Relaxed structures: I4/mmm WSi2(001) on F-43m BAs(100)

9 cells of WSi2(001) on 8 of BAs(100), with [010] along [001]; the film is strained by −0.5% and −0.5% in the plane and +0.4% along its normal. The learned potential PET-MAD placed the film on the substrate, for up to three pairs of terminations. DFT then relaxed up to 6 Å on each side of the interface, with the rest of the substrate held and the rest of the film rigid, and the same atoms of each slab alone.

The interface (80 As, 80 B, 54 Si and 27 W atoms), relaxed in r2SCAN+rVV10:
241
Lattice="6.7606 6.7606 0 -6.7606 6.7606 0 0 0 50.4" pbc="T T F"
As -3.383 4.646 7.279
As 3.378 4.646 7.279
As -3.382 8.893 7.279
As 3.379 8.893 7.279
B -4.37 5.006 9.022
B -2.394 5.01 9.024
B 2.39 5.006 9.022
B 4.367 5.01 9.024
B -4.374 8.517 9.016
B -2.389 8.52 9.019
B 2.387 8.517 9.016
B 4.371 8.52 9.019
As -4.964 6.762 9.9
As -1.793 6.765 9.897
As 1.796 6.762 9.9
As 4.967 6.765 9.897
As -1.741 3.385 10.034
As 1.741 3.38 10.035
As -1.741 10.146 10.034
As 1.741 10.141 10.035
B 0 0.001 11.043
B 0 6.762 11.043
B 0 3.382 11.155
B 0 10.142 11.155
B -3.379 3.38 11.337
B 3.381 3.38 11.337
B -3.379 6.762 11.274
B 3.382 6.762 11.274
As 0.001 1.676 12.339
As 0.001 5.089 12.339
As 0.001 8.436 12.339
As 0.001 11.85 12.339
As -3.38 5.082 12.445
As 3.381 5.082 12.445
As -3.38 8.44 12.445
As 3.381 8.44 12.445
B -1.69 1.69 13.583
B 1.69 1.69 13.583
B -5.07 5.07 13.583
B -1.69 5.07 13.583
B 1.69 5.07 13.583
B 5.07 5.07 13.583
B -1.69 8.451 13.583
B 1.69 8.451 13.583
As -1.69 3.38 14.778
As 1.69 3.38 14.778
As -5.07 6.761 14.778
As -1.69 6.761 14.778
As 1.69 6.761 14.778
As 5.07 6.761 14.778
As -1.69 10.141 14.778
As 1.69 10.141 14.778
B 0 0 15.973
B -3.38 3.38 15.973
B 0 3.38 15.973
B 3.38 3.38 15.973
B -3.38 6.761 15.973
B 0 6.761 15.973
B 3.38 6.761 15.973
B 0 10.141 15.973
As 0 1.69 17.169
As -3.38 5.07 17.169
As 0 5.07 17.169
As 3.38 5.07 17.169
As -3.38 8.451 17.169
As 0 8.451 17.169
As 3.38 8.451 17.169
As 0 11.831 17.169
B -1.69 1.69 18.364
B 1.69 1.69 18.364
B -5.07 5.07 18.364
B -1.69 5.07 18.364
B 1.69 5.07 18.364
B 5.07 5.07 18.364
B -1.69 8.451 18.364
B 1.69 8.451 18.364
As -1.69 3.38 19.559
As 1.69 3.38 19.559
As -5.07 6.761 19.559
As -1.69 6.761 19.559
As 1.69 6.761 19.559
As 5.07 6.761 19.559
As -1.69 10.141 19.559
As 1.69 10.141 19.559
B 0 0 20.754
B -3.38 3.38 20.754
B 0 3.38 20.754
B 3.38 3.38 20.754
B -3.38 6.761 20.754
B 0 6.761 20.754
B 3.38 6.761 20.754
B 0 10.141 20.754
As 0 1.69 21.949
As -3.38 5.07 21.949
As 0 5.07 21.949
As 3.38 5.07 21.949
As -3.38 8.451 21.949
As 0 8.451 21.949
As 3.38 8.451 21.949
As 0 11.831 21.949
B -1.69 1.69 23.144
B 1.69 1.69 23.144
B -5.07 5.07 23.144
B -1.69 5.07 23.144
B 1.69 5.07 23.144
B 5.07 5.07 23.144
B -1.69 8.451 23.144
B 1.69 8.451 23.144
As -1.69 3.38 24.339
As 1.69 3.38 24.339
As -5.07 6.761 24.339
As -1.69 6.761 24.339
As 1.69 6.761 24.339
As 5.07 6.761 24.339
As -1.69 10.141 24.339
As 1.69 10.141 24.339
B 0 0 25.534
B -3.38 3.38 25.534
B 0 3.38 25.534
B 3.38 3.38 25.534
B -3.38 6.761 25.534
B 0 6.761 25.534
B 3.38 6.761 25.534
B 0 10.141 25.534
As 0 1.685 26.715
As -3.371 5.074 26.695
As 0 5.096 26.701
As 3.37 5.074 26.695
As -0.001 8.427 26.733
As 0 11.834 26.694
As -3.368 8.45 26.797
As 3.367 8.45 26.797
B -5.056 5.056 27.849
B 5.055 5.056 27.849
B -1.693 5.106 27.869
B 1.693 5.107 27.869
B -1.632 1.705 27.959
B 1.632 1.705 27.959
B -1.611 8.424 28.006
B 1.611 8.425 28.005
As -1.606 3.473 29.078
As 1.606 3.473 29.078
As -5.107 6.716 29.098
As 5.107 6.716 29.098
As -1.598 10.188 29.118
As 1.597 10.188 29.119
As -1.622 6.684 29.218
As 1.622 6.685 29.217
B -3.374 3.388 30.043
B 3.374 3.387 30.043
B -0.001 12.705 30.039
B -3.414 6.73 30.275
B 3.413 6.73 30.275
B 0 4.07 30.38
B -0.001 11.019 30.394
B 0.001 5.946 30.481
As -3.541 4.93 31.321
As 3.54 4.93 31.32
As -3.562 8.554 31.272
As 3.561 8.554 31.272
Si -0.001 2.961 32.278
Si 0.001 6.622 32.539
Si -0.001 10.981 32.546
Si -2.049 4.526 32.948
Si 2.047 4.526 32.948
Si -2.049 8.865 32.899
Si 2.048 8.865 32.899
Si -4.561 6.68 32.97
Si 4.56 6.68 32.97
W -2.192 2.215 33.92
W 2.19 2.215 33.92
W -2.269 11.15 34.005
W 2.267 11.15 34.005
W -0.001 8.857 34.139
W -0.001 13.357 34.06
W -0.001 4.529 34.24
W -2.261 6.699 34.196
W 2.26 6.699 34.196
Si -0.001 2.134 35.259
Si -0.001 11.181 35.305
Si -2.266 4.416 35.409
Si 2.265 4.416 35.409
Si -4.514 6.676 35.395
Si -0.001 6.713 35.423
Si 4.512 6.676 35.395
Si -2.281 8.954 35.383
Si 2.279 8.954 35.383
Si -0.001 4.413 36.737
Si -2.254 6.681 36.717
Si 2.252 6.681 36.717
Si -4.537 8.932 36.685
Si -0.001 8.944 36.707
Si 4.536 8.931 36.685
Si -2.231 11.186 36.685
Si 2.229 11.186 36.685
Si -0.001 13.428 36.662
W -0.001 2.171 37.99
W -2.254 4.425 37.99
W 2.253 4.425 37.99
W -4.508 6.678 37.99
W -0.001 6.678 37.99
W 4.506 6.678 37.99
W -2.254 8.931 37.99
W 2.253 8.931 37.99
W -0.001 11.185 37.99
Si 0 4.423 39.285
Si -2.253 6.676 39.285
Si 2.254 6.676 39.285
Si -4.507 8.93 39.285
Si 0 8.93 39.285
Si 4.507 8.93 39.285
Si -2.253 11.183 39.285
Si 2.254 11.183 39.285
Si 0 13.437 39.285
Si 0.003 2.169 40.594
Si -2.251 4.423 40.594
Si 2.256 4.423 40.594
Si -4.504 6.676 40.594
Si 0.003 6.676 40.594
Si 4.51 6.676 40.594
Si -2.251 8.93 40.594
Si 2.256 8.93 40.594
Si 0.003 11.183 40.594
W 0.002 4.425 41.843
W -2.252 6.678 41.843
W 2.255 6.678 41.843
W -4.505 8.931 41.843
W 0.002 8.931 41.843
W 4.509 8.931 41.843
W -2.252 11.185 41.843
W 2.255 11.185 41.843
W 0.002 13.439 41.843
Si 0.005 2.171 43.134
Si -2.249 4.424 43.134
Si 2.258 4.424 43.134
Si -4.502 6.678 43.134
Si 0.005 6.678 43.134
Si 4.512 6.678 43.134
Si -2.249 8.931 43.134
Si 2.258 8.931 43.134
Si 0.005 11.185 43.134

The strained slab of I4/mmm WSi2(001) alone (54 Si and 27 W atoms), relaxed in r2SCAN+rVV10:
81
Lattice="6.7606 6.7606 0 -6.7606 6.7606 0 0 0 24" pbc="T T F"
Si -0.003 2.206 6.892
Si -2.257 4.46 6.892
Si 2.25 4.46 6.892
Si -4.51 6.713 6.892
Si -0.003 6.713 6.892
Si 4.504 6.713 6.892
Si -2.257 8.967 6.891
Si 2.25 8.967 6.891
Si -0.003 11.22 6.892
W -0.003 4.46 8.115
W -2.257 6.713 8.115
W 2.25 6.713 8.115
W -4.511 8.967 8.115
W -0.003 8.967 8.115
W 4.504 8.967 8.115
W -2.257 11.22 8.115
W 2.25 11.22 8.115
W -0.003 13.474 8.115
Si -0.003 2.206 9.4
Si -2.257 4.46 9.4
Si 2.25 4.46 9.4
Si -4.51 6.713 9.4
Si -0.003 6.713 9.4
Si 4.504 6.713 9.4
Si -2.257 8.967 9.4
Si 2.25 8.967 9.4
Si -0.003 11.22 9.4
Si -0.002 4.459 10.702
Si -2.256 6.712 10.702
Si 2.251 6.712 10.702
Si -4.509 8.966 10.702
Si -0.002 8.966 10.702
Si 4.505 8.966 10.702
Si -2.256 11.219 10.702
Si 2.251 11.219 10.702
Si -0.002 13.473 10.702
W -0.002 2.205 12
W -2.255 4.459 12
W 2.252 4.459 12
W -4.509 6.712 12
W -0.002 6.712 12
W 4.505 6.712 12
W -2.255 8.966 12
W 2.252 8.966 12
W -0.002 11.219 12
Si -0.001 4.457 13.294
Si -2.255 6.71 13.294
Si 2.253 6.71 13.294
Si -4.508 8.964 13.294
Si -0.001 8.964 13.294
Si 4.506 8.964 13.294
Si -2.255 11.218 13.294
Si 2.253 11.218 13.294
Si -0.001 13.471 13.294
Si 0.002 2.203 14.603
Si -2.252 4.457 14.603
Si 2.255 4.457 14.603
Si -4.505 6.71 14.603
Si 0.002 6.71 14.603
Si 4.509 6.71 14.603
Si -2.252 8.964 14.603
Si 2.255 8.964 14.603
Si 0.002 11.217 14.603
W 0.001 4.459 15.853
W -2.253 6.712 15.853
W 2.254 6.712 15.853
W -4.506 8.966 15.853
W 0.001 8.966 15.853
W 4.508 8.966 15.853
W -2.253 11.219 15.853
W 2.254 11.219 15.853
W 0.001 13.473 15.853
Si 0.004 2.205 17.143
Si -2.25 4.458 17.143
Si 2.257 4.458 17.143
Si -4.503 6.712 17.143
Si 0.004 6.712 17.143
Si 4.511 6.712 17.143
Si -2.25 8.965 17.143
Si 2.257 8.965 17.143
Si 0.004 11.219 17.143

The interface (80 As, 80 B, 54 Si and 27 W atoms), relaxed in r2SCAN+rVV10:
241
Lattice="6.7606 6.7606 0 -6.7606 6.7606 0 0 0 50.4" pbc="T T F"
B 3.373 3.38 7.652
B 3.373 10.141 7.652
B -3.377 6.761 7.88
B 3.384 6.761 7.88
As 0.004 2.063 8.551
As 0.002 4.701 8.553
As 0.004 8.824 8.551
As 0.002 11.462 8.553
As -3.378 5.024 8.733
As 3.382 5.024 8.733
As -3.376 8.499 8.733
As 3.384 8.499 8.733
B -1.571 1.747 9.888
B 1.58 1.749 9.886
B -1.573 5.011 9.89
B 1.578 5.013 9.888
B -1.571 8.507 9.888
B 1.58 8.509 9.886
B -1.573 11.772 9.89
B 1.578 11.774 9.888
As -5.111 6.762 11.019
As -1.649 6.76 11.02
As 1.65 6.762 11.019
As 5.112 6.76 11.02
As -1.71 3.379 11.128
As 1.713 3.381 11.127
As -1.71 10.14 11.128
As 1.713 10.142 11.127
B -3.38 6.76 12.211
B 3.38 6.76 12.211
B 0 0 12.258
B -3.38 3.38 12.305
B 0.001 3.38 12.283
B 3.381 3.38 12.305
B 0 6.761 12.258
B 0.001 10.141 12.283
As 0 1.69 13.454
As -3.38 5.07 13.454
As 0 5.07 13.454
As 3.38 5.07 13.454
As -3.38 8.451 13.454
As 0 8.451 13.454
As 3.38 8.451 13.454
As 0 11.831 13.454
B -1.69 1.69 14.649
B 1.69 1.69 14.649
B -5.07 5.07 14.649
B -1.69 5.07 14.649
B 1.69 5.07 14.649
B 5.07 5.07 14.649
B -1.69 8.451 14.649
B 1.69 8.451 14.649
As -1.69 3.38 15.844
As 1.69 3.38 15.844
As -5.07 6.761 15.844
As -1.69 6.761 15.844
As 1.69 6.761 15.844
As 5.07 6.761 15.844
As -1.69 10.141 15.844
As 1.69 10.141 15.844
B 0 0 17.04
B -3.38 3.38 17.04
B 0 3.38 17.04
B 3.38 3.38 17.04
B -3.38 6.761 17.04
B 0 6.761 17.04
B 3.38 6.761 17.04
B 0 10.141 17.04
As 0 1.69 18.235
As -3.38 5.07 18.235
As 0 5.07 18.235
As 3.38 5.07 18.235
As -3.38 8.451 18.235
As 0 8.451 18.235
As 3.38 8.451 18.235
As 0 11.831 18.235
B -1.69 1.69 19.43
B 1.69 1.69 19.43
B -5.07 5.07 19.43
B -1.69 5.07 19.43
B 1.69 5.07 19.43
B 5.07 5.07 19.43
B -1.69 8.451 19.43
B 1.69 8.451 19.43
As -1.69 3.38 20.625
As 1.69 3.38 20.625
As -5.07 6.761 20.625
As -1.69 6.761 20.625
As 1.69 6.761 20.625
As 5.07 6.761 20.625
As -1.69 10.141 20.625
As 1.69 10.141 20.625
B 0 0 21.82
B -3.38 3.38 21.82
B 0 3.38 21.82
B 3.38 3.38 21.82
B -3.38 6.761 21.82
B 0 6.761 21.82
B 3.38 6.761 21.82
B 0 10.141 21.82
As 0 1.69 23.015
As -3.38 5.07 23.015
As 0 5.07 23.015
As 3.38 5.07 23.015
As -3.38 8.451 23.015
As 0 8.451 23.015
As 3.38 8.451 23.015
As 0 11.831 23.015
B -1.69 1.69 24.21
B 1.69 1.69 24.21
B -5.07 5.07 24.21
B -1.69 5.07 24.21
B 1.69 5.07 24.21
B 5.07 5.07 24.21
B -1.69 8.451 24.21
B 1.69 8.451 24.21
As -1.69 3.38 25.405
As 1.69 3.38 25.405
As -5.07 6.761 25.405
As -1.69 6.761 25.405
As 1.69 6.761 25.405
As 5.07 6.761 25.405
As -1.69 10.141 25.405
As 1.69 10.141 25.405
B -3.38 3.385 26.58
B 0.015 3.394 26.583
B 3.38 3.385 26.639
B -6.745 6.747 26.583
B -0.016 6.747 26.583
B -3.38 6.755 26.64
B 3.38 6.756 26.579
B -0.016 10.155 26.583
As 0.024 1.69 27.73
As -0.025 8.451 27.73
As 3.38 8.45 27.73
As -3.381 5.032 27.832
As 0 5.071 27.807
As 3.38 5.108 27.829
As -0.001 11.832 27.808
As -3.381 8.451 27.882
B -1.655 1.689 28.83
B 1.654 8.45 28.83
B 1.614 1.691 29.042
B -1.677 5.002 29.028
B 1.678 5.14 29.026
B 5.081 5.14 29.026
B -1.616 8.451 29.042
B 1.676 11.762 29.028
As -1.61 3.224 30.177
As 1.658 3.447 30.205
As -5.103 6.697 30.206
As -1.659 6.696 30.206
As 1.608 6.915 30.178
As 5.151 6.915 30.178
As 1.608 9.985 30.177
As -1.66 10.207 30.205
B 3.379 7.557 31.078
B 3.379 9.349 31.079
B 3.379 3.411 31.282
B -3.381 6.733 31.283
Si -0.938 1.705 32.353
Si -3.382 8.454 32.402
Si 0.935 8.465 32.353
Si 1.028 3.84 32.475
Si -3.382 4.021 32.509
Si 3.379 6.131 32.512
Si -5.731 6.311 32.477
Si -1.032 6.312 32.477
Si -1.031 10.601 32.475
W 3.379 8.457 33.347
W 3.379 3.946 33.588
W -3.382 6.205 33.589
W 1.126 1.696 33.803
W -1.134 3.998 33.837
W 1.131 6.157 33.837
W 5.626 6.157 33.837
W -1.129 8.457 33.803
W 1.131 10.758 33.837
Si -1.158 1.696 34.996
Si -3.382 3.952 35.039
Si 3.379 6.201 35.039
Si -3.382 8.457 35.025
Si 1.155 8.457 34.996
Si 1.135 3.956 35.064
Si -5.625 6.2 35.065
Si -1.138 6.2 35.065
Si -1.138 10.717 35.064
Si 1.107 1.697 36.369
Si -1.122 3.948 36.363
Si 3.379 3.948 36.376
Si -3.382 6.205 36.376
Si 1.119 6.205 36.363
Si 5.638 6.205 36.363
Si -1.11 8.457 36.369
Si 3.379 8.457 36.383
Si 1.119 10.708 36.363
W -1.128 1.696 37.659
W -3.382 3.95 37.659
W 1.125 3.95 37.659
W -5.635 6.204 37.659
W -1.128 6.204 37.659
W 3.379 6.204 37.659
W -3.382 8.457 37.659
W 1.125 8.457 37.659
W -1.128 10.711 37.659
Si 1.126 1.695 38.954
Si -1.127 3.948 38.954
Si 3.38 3.948 38.954
Si -3.381 6.202 38.954
Si 1.126 6.202 38.954
Si 5.633 6.202 38.954
Si -1.127 8.455 38.954
Si 3.38 8.455 38.954
Si 1.126 10.709 38.954
Si -1.125 1.695 40.263
Si -3.378 3.948 40.263
Si 1.129 3.948 40.263
Si -5.632 6.202 40.263
Si -1.125 6.202 40.263
Si 3.382 6.202 40.263
Si -3.378 8.455 40.263
Si 1.129 8.455 40.263
Si -1.125 10.709 40.263
W 1.128 1.696 41.512
W -1.126 3.95 41.512
W 3.381 3.95 41.512
W -3.379 6.204 41.512
W 1.128 6.204 41.512
W 5.635 6.204 41.512
W -1.126 8.457 41.512
W 3.381 8.457 41.512
W 1.128 10.711 41.512
Si -1.123 1.696 42.803
Si -3.376 3.95 42.803
Si 1.131 3.95 42.803
Si -5.63 6.203 42.803
Si -1.123 6.203 42.803
Si 3.384 6.203 42.803
Si -3.376 8.457 42.803
Si 1.131 8.457 42.803
Si -1.123 10.71 42.803
